Relaxed structures: P-3m1 Ag2F(10-10) on Fm-3m Co2FeAl(100)

2 cells of Ag2F(10-10) on 2 of Co2FeAl(100), with [1-210] along [001]; the film is strained by −1.2% and −5.0% in the plane and +4.2% along its normal. The learned potential PET-MAD placed the film on the substrate, for up to three pairs of terminations. DFT then relaxed up to 6 Å on each side of the interface, with the rest of the substrate held and the rest of the film rigid, and the same atoms of each slab alone.

The interface (20 Ag, 10 Al, 20 Co, 10 F and 10 Fe atoms), relaxed in r2SCAN+rVV10:
70
Lattice="3.9907 3.9907 0 -3.9907 3.9907 0 0 0 40.32" pbc="T T F"
Co 0 1.995 6.79
Co -1.995 3.991 6.79
Co 1.995 3.991 6.79
Co 0 5.986 6.79
Fe 0 0 8.201
Al -1.995 1.995 8.201
Al 1.995 1.995 8.201
Fe 0 3.991 8.201
Co 0 1.995 9.612
Co -1.995 3.991 9.612
Co 1.995 3.991 9.612
Co 0 5.986 9.612
Al 0 0 11.023
Fe -1.995 1.995 11.023
Fe 1.995 1.995 11.023
Al 0 3.991 11.023
Co 0 1.995 12.434
Co -1.995 3.991 12.434
Co 1.995 3.991 12.434
Co 0 5.986 12.434
Fe 0 0 13.845
Al -1.995 1.995 13.845
Al 1.995 1.995 13.845
Fe 0 3.991 13.845
Co 0 1.995 15.263
Co -1.997 3.992 15.266
Co 1.995 3.991 15.263
Co -0.001 5.987 15.266
Al -0.018 0.017 16.656
Fe -1.986 1.986 16.657
Fe 1.983 2.008 16.66
Al 0.015 3.975 16.651
Co -1.992 3.99 18.056
Co 0 5.983 18.056
Co -0.005 2 18.191
Co 1.99 3.995 18.191
Fe -3.967 3.967 19.416
Fe -0.031 4.022 19.432
Al -2.076 2.076 19.575
Al -1.921 5.912 19.561
F -1.159 5.151 21.016
F 1.09 6.888 20.977
Ag 0.018 1.969 21.322
Ag 2.021 3.973 21.322
Ag -1.502 3.507 23.071
Ag 0.48 5.49 23.07
Ag 1.115 2.873 23.793
Ag 3.117 4.861 23.785
F -2.65 4.648 24.801
F -0.662 6.636 24.801
Ag -0.374 4.362 25.675
Ag 1.621 6.357 25.664
Ag 0.174 1.811 26.585
Ag 2.171 3.808 26.585
F -1.568 5.536 27.488
F 0.427 7.532 27.488
Ag -1.327 3.344 28.367
Ag 0.668 5.339 28.367
Ag -0.756 0.771 29.275
Ag 1.24 2.766 29.275
F -2.676 4.694 30.451
F -0.681 6.69 30.451
Ag -2.332 2.34 30.897
Ag -0.337 4.335 30.897
Ag 0.075 1.924 32.246
Ag 2.07 3.919 32.246
Ag -1.685 3.682 33.293
Ag 0.311 5.678 33.293
F -3.952 3.959 33.545
F -1.956 5.955 33.545

The strained slab of P-3m1 Ag2F(10-10) alone (20 Ag and 10 F atoms), relaxed in r2SCAN+rVV10:
30
Lattice="3.9907 3.9907 0 -3.9907 3.9907 0 0 0 25.6" pbc="T T F"
F -1.22 5.198 6.728
F 0.774 7.191 6.728
Ag 0.501 1.481 7.01
Ag 2.493 3.479 7.01
Ag -1.258 3.239 8.029
Ag 0.736 5.236 8.035
Ag 1.148 2.828 9.388
Ag 3.145 4.823 9.388
F -2.48 4.464 9.855
F -0.487 6.461 9.86
Ag -0.406 4.388 10.998
Ag 1.59 6.383 10.997
Ag 0.146 1.835 11.934
Ag 2.141 3.83 11.934
F -1.616 5.579 12.826
F 0.38 7.574 12.826
Ag -1.375 3.386 13.706
Ag 0.621 5.381 13.706
Ag -0.803 0.813 14.614
Ag 1.192 2.808 14.614
F -2.724 4.736 15.789
F -0.729 6.732 15.789
Ag -2.38 2.382 16.236
Ag -0.385 4.378 16.236
Ag 0.027 1.966 17.584
Ag 2.023 3.961 17.584
Ag -1.732 3.725 18.632
Ag 0.263 5.72 18.632
F -0.009 0.011 18.883
F 1.987 2.006 18.883

The interface (20 Ag, 10 Al, 20 Co, 10 F and 10 Fe atoms), relaxed in r2SCAN+rVV10:
70
Lattice="3.9907 3.9907 0 -3.9907 3.9907 0 0 0 40.32" pbc="T T F"
Al 0 0 6.884
Fe -1.995 1.995 6.884
Fe 1.995 1.995 6.884
Al 0 3.991 6.884
Co 0 1.995 8.295
Co -1.995 3.991 8.295
Co 1.995 3.991 8.295
Co 0 5.986 8.295
Fe 0 0 9.706
Al -1.995 1.995 9.706
Al 1.995 1.995 9.706
Fe 0 3.991 9.706
Co 0 1.995 11.117
Co -1.995 3.991 11.117
Co 1.995 3.991 11.117
Co 0 5.986 11.117
Al 0 0 12.528
Fe -1.995 1.995 12.528
Fe 1.995 1.995 12.528
Al 0 3.991 12.528
Co 0 1.995 13.939
Co -1.995 3.991 13.939
Co 1.995 3.991 13.939
Co 0 5.986 13.939
Al -1.996 1.996 15.345
Al 1.992 1.998 15.337
Fe -3.989 3.989 15.344
Fe 0.002 3.989 15.347
Co 0.015 1.967 16.771
Co -2.01 4.014 16.774
Co 2.024 3.975 16.77
Co -0.023 6.001 16.774
Al 0.033 3.957 18.086
Fe 1.974 6.005 18.091
Al -3.961 3.966 18.246
Fe 1.996 1.997 18.252
Co -0.233 2.017 19.621
Co 1.985 4.211 19.61
Co -1.767 3.936 19.666
Co 0.06 5.745 19.676
Ag 1.854 2.134 21.225
Ag -3.969 3.971 21.25
F -1.525 3.541 21.608
F 0.429 5.519 21.625
Ag 2.488 5.483 22.865
Ag 0.439 3.544 23.005
Ag -2.956 4.949 23.8
Ag -0.964 6.941 23.801
F 1.3 6.676 24.582
F -0.73 4.715 24.699
Ag -0.474 2.452 25.604
Ag 1.534 4.461 25.604
Ag -1.918 5.899 26.528
Ag 0.093 7.879 26.503
F -1.665 3.637 27.412
F 0.33 5.632 27.412
Ag -1.424 1.444 28.291
Ag 0.571 3.44 28.291
Ag -2.848 4.858 29.199
Ag -0.853 6.853 29.199
F -2.773 2.795 30.374
F -0.778 4.79 30.374
Ag -0.434 2.436 30.821
Ag 1.561 4.431 30.821
Ag -0.022 0.025 32.169
Ag 1.973 2.02 32.169
Ag -1.782 1.783 33.217
Ag 0.214 3.778 33.217
F -2.054 4.056 33.468
F -0.058 6.051 33.468
